Relaxed structures from a DFT study of TiF3 adsorbed on Al-terminated γ-TiAl(110)

They can include metastable forms and reference structures, such as a clean host or a free molecule. Learned potentials proposed many of the starting structures, and made any amorphous part.

A slab (Al48F3Ti37, net moment 0.2 μB), relaxed in rev-vdW-DF2 with the first 48 atoms held:
88
Lattice="12.1905 0 0 -4.0635 11.2331 0 0 0 25" pbc="T T F"
Al 0 1.404 6
Al 4.064 1.404 6
Al 8.127 1.404 6
Al 0 4.212 6
Al 4.064 4.212 6
Al 8.127 4.212 6
Al 0 7.021 6
Al 4.064 7.021 6
Al 8.127 7.021 6
Al 0 9.829 6
Al 4.064 9.829 6
Al 8.127 9.829 6
Ti 2.032 0 7.404
Ti 6.095 0 7.404
Ti 10.159 0 7.404
Ti 2.032 2.808 7.404
Ti 6.095 2.808 7.404
Ti 10.159 2.808 7.404
Ti -2.032 5.617 7.404
Ti 2.032 5.617 7.404
Ti 6.095 5.617 7.404
Ti -2.032 8.425 7.404
Ti 2.032 8.425 7.404
Ti 6.095 8.425 7.404
Al 0 1.404 8.808
Al 4.064 1.404 8.808
Al 8.127 1.404 8.808
Al 0 4.212 8.808
Al 4.064 4.212 8.808
Al 8.127 4.212 8.808
Al 0 7.021 8.808
Al 4.064 7.021 8.808
Al 8.127 7.021 8.808
Al 0 9.829 8.808
Al 4.064 9.829 8.808
Al 8.127 9.829 8.808
Ti 2.032 0 10.212
Ti 6.095 0 10.212
Ti 10.159 0 10.212
Ti 2.032 2.808 10.212
Ti 6.095 2.808 10.212
Ti 10.159 2.808 10.212
Ti -2.032 5.617 10.212
Ti 2.032 5.617 10.212
Ti 6.095 5.617 10.212
Ti -2.032 8.425 10.212
Ti 2.032 8.425 10.212
Ti 6.095 8.425 10.212
Al -0.003 1.394 11.632
Al 4.062 1.396 11.639
Al 8.132 1.41 11.626
Al 0.004 4.212 11.63
Al 4.063 4.207 11.628
Al 8.126 4.223 11.632
Al 0.012 7.019 11.629
Al 4.056 7.018 11.627
Al 8.125 7.024 11.647
Al 0.006 9.84 11.638
Al 4.059 9.834 11.629
Al 8.125 9.814 11.65
Ti 2.023 2.792 13.032
Ti 6.095 2.818 13.03
Ti 10.168 2.811 13.034
Ti -2.006 5.628 13.04
Ti 2.03 8.431 13.037
Ti 6.096 11.211 13.046
Ti 6.134 0.006 13.06
Ti 2.05 5.61 13.054
Ti 6.074 5.636 13.055
Ti -1.963 8.429 13.056
Ti 6.022 8.427 13.111
Ti -2.069 11.207 13.083
Al 4.067 1.391 14.35
Al 8.132 1.441 14.344
Al 4.051 4.173 14.342
Al 8.133 4.227 14.349
Al -0.01 1.407 14.359
Al 0.01 4.211 14.354
Al 0.034 7.017 14.374
Al 8.173 7.004 14.351
Al 0.026 9.842 14.381
Al 3.981 6.964 14.474
Al 8.185 9.812 14.502
Al 3.967 9.892 14.499
Ti 6.009 8.459 15.695
F 4.674 7.092 16.222
F 7.536 9.596 16.262
F 4.567 9.758 16.253

A slab (Al48F3Ti37), relaxed in rev-vdW-DF2 with the first 48 atoms held:
88
Lattice="12.1905 0 0 -4.0635 11.2331 0 0 0 25" pbc="T T F"
Al 0 1.404 6
Al 4.064 1.404 6
Al 8.127 1.404 6
Al 0 4.212 6
Al 4.064 4.212 6
Al 8.127 4.212 6
Al 0 7.021 6
Al 4.064 7.021 6
Al 8.127 7.021 6
Al 0 9.829 6
Al 4.064 9.829 6
Al 8.127 9.829 6
Ti 2.032 0 7.404
Ti 6.095 0 7.404
Ti 10.159 0 7.404
Ti 2.032 2.808 7.404
Ti 6.095 2.808 7.404
Ti 10.159 2.808 7.404
Ti -2.032 5.617 7.404
Ti 2.032 5.617 7.404
Ti 6.095 5.617 7.404
Ti -2.032 8.425 7.404
Ti 2.032 8.425 7.404
Ti 6.095 8.425 7.404
Al 0 1.404 8.808
Al 4.064 1.404 8.808
Al 8.127 1.404 8.808
Al 0 4.212 8.808
Al 4.064 4.212 8.808
Al 8.127 4.212 8.808
Al 0 7.021 8.808
Al 4.064 7.021 8.808
Al 8.127 7.021 8.808
Al 0 9.829 8.808
Al 4.064 9.829 8.808
Al 8.127 9.829 8.808
Ti 2.032 0 10.212
Ti 6.095 0 10.212
Ti 10.159 0 10.212
Ti 2.032 2.808 10.212
Ti 6.095 2.808 10.212
Ti 10.159 2.808 10.212
Ti -2.032 5.617 10.212
Ti 2.032 5.617 10.212
Ti 6.095 5.617 10.212
Ti -2.032 8.425 10.212
Ti 2.032 8.425 10.212
Ti 6.095 8.425 10.212
Al 0 1.401 11.632
Al 4.064 1.41 11.63
Al 8.126 1.401 11.633
Al -0.002 4.213 11.637
Al 4.068 4.219 11.634
Al 8.124 4.217 11.633
Al -0.001 7.005 11.632
Al 4.066 7.03 11.646
Al 8.126 7.03 11.646
Al 0 9.832 11.622
Al 4.064 9.822 11.633
Al 8.126 9.821 11.633
Ti 2.047 0.001 13.038
Ti 6.078 0.002 13.037
Ti 2.025 2.808 13.038
Ti 6.099 2.816 13.037
Ti 10.161 2.795 13.039
Ti -1.98 8.415 13.038
Ti 1.981 8.414 13.037
Ti 6.097 11.219 13.04
Ti 2.05 5.62 13.068
Ti 6.1 5.649 13.065
Ti 10.136 5.619 13.066
Ti 6.095 8.423 13.15
Al 4.002 9.84 14.325
Al 8.188 9.837 14.325
Al 0.006 1.396 14.359
Al 4.065 1.411 14.353
Al 8.119 1.392 14.355
Al -0.005 4.208 14.361
Al 4.066 4.201 14.351
Al 8.129 4.196 14.355
Al -0.002 7.002 14.382
Al 0 9.834 14.366
Al 3.967 7.011 14.485
Al 8.226 7.009 14.485
Ti 6.097 8.253 15.888
F 4.537 7.163 16.304
F 7.657 7.164 16.304
F 6.099 9.761 16.861

A slab (Al48F3Ti37, net moment 0.2 μB), relaxed in rev-vdW-DF2 with the first 48 atoms held:
88
Lattice="12.1905 0 0 -4.0635 11.2331 0 0 0 25" pbc="T T F"
Al 0 1.404 6
Al 4.064 1.404 6
Al 8.127 1.404 6
Al 0 4.212 6
Al 4.064 4.212 6
Al 8.127 4.212 6
Al 0 7.021 6
Al 4.064 7.021 6
Al 8.127 7.021 6
Al 0 9.829 6
Al 4.064 9.829 6
Al 8.127 9.829 6
Ti 2.032 0 7.404
Ti 6.095 0 7.404
Ti 10.159 0 7.404
Ti 2.032 2.808 7.404
Ti 6.095 2.808 7.404
Ti 10.159 2.808 7.404
Ti -2.032 5.617 7.404
Ti 2.032 5.617 7.404
Ti 6.095 5.617 7.404
Ti -2.032 8.425 7.404
Ti 2.032 8.425 7.404
Ti 6.095 8.425 7.404
Al 0 1.404 8.808
Al 4.064 1.404 8.808
Al 8.127 1.404 8.808
Al 0 4.212 8.808
Al 4.064 4.212 8.808
Al 8.127 4.212 8.808
Al 0 7.021 8.808
Al 4.064 7.021 8.808
Al 8.127 7.021 8.808
Al 0 9.829 8.808
Al 4.064 9.829 8.808
Al 8.127 9.829 8.808
Ti 2.032 0 10.212
Ti 6.095 0 10.212
Ti 10.159 0 10.212
Ti 2.032 2.808 10.212
Ti 6.095 2.808 10.212
Ti 10.159 2.808 10.212
Ti -2.032 5.617 10.212
Ti 2.032 5.617 10.212
Ti 6.095 5.617 10.212
Ti -2.032 8.425 10.212
Ti 2.032 8.425 10.212
Ti 6.095 8.425 10.212
Al -0.004 1.397 11.632
Al 4.066 1.404 11.632
Al 8.131 1.406 11.628
Al -0.003 4.216 11.637
Al 4.064 4.209 11.627
Al 8.129 4.224 11.632
Al 0.005 7.009 11.638
Al 4.057 7.015 11.629
Al 8.128 7.034 11.65
Al 0.012 9.832 11.63
Al 4.057 9.832 11.628
Al 8.125 9.824 11.646
Ti 2.018 2.798 13.038
Ti 6.102 2.82 13.025
Ti 10.167 2.809 13.033
Ti 6.098 5.639 13.045
Ti 2.029 8.419 13.036
Ti -2.014 11.222 13.042
Ti 6.115 0.004 13.054
Ti 2.06 5.61 13.06
Ti 10.129 5.641 13.08
Ti -1.962 8.422 13.058
Ti 6.023 8.421 13.111
Ti 6.081 11.213 13.054
Al 4.074 1.403 14.349
Al 8.123 1.436 14.339
Al 4.064 4.179 14.34
Al -0.003 1.397 14.358
Al -0.002 4.216 14.358
Al 8.124 4.214 14.353
Al 0.023 7.008 14.383
Al 0.034 9.835 14.375
Al 8.171 9.841 14.351
Al 3.963 6.956 14.496
Al 8.191 7.036 14.498
Al 3.986 9.884 14.473
Ti 6.009 8.378 15.693
F 4.684 9.75 16.218
F 4.561 7.087 16.252
F 7.541 7.254 16.259
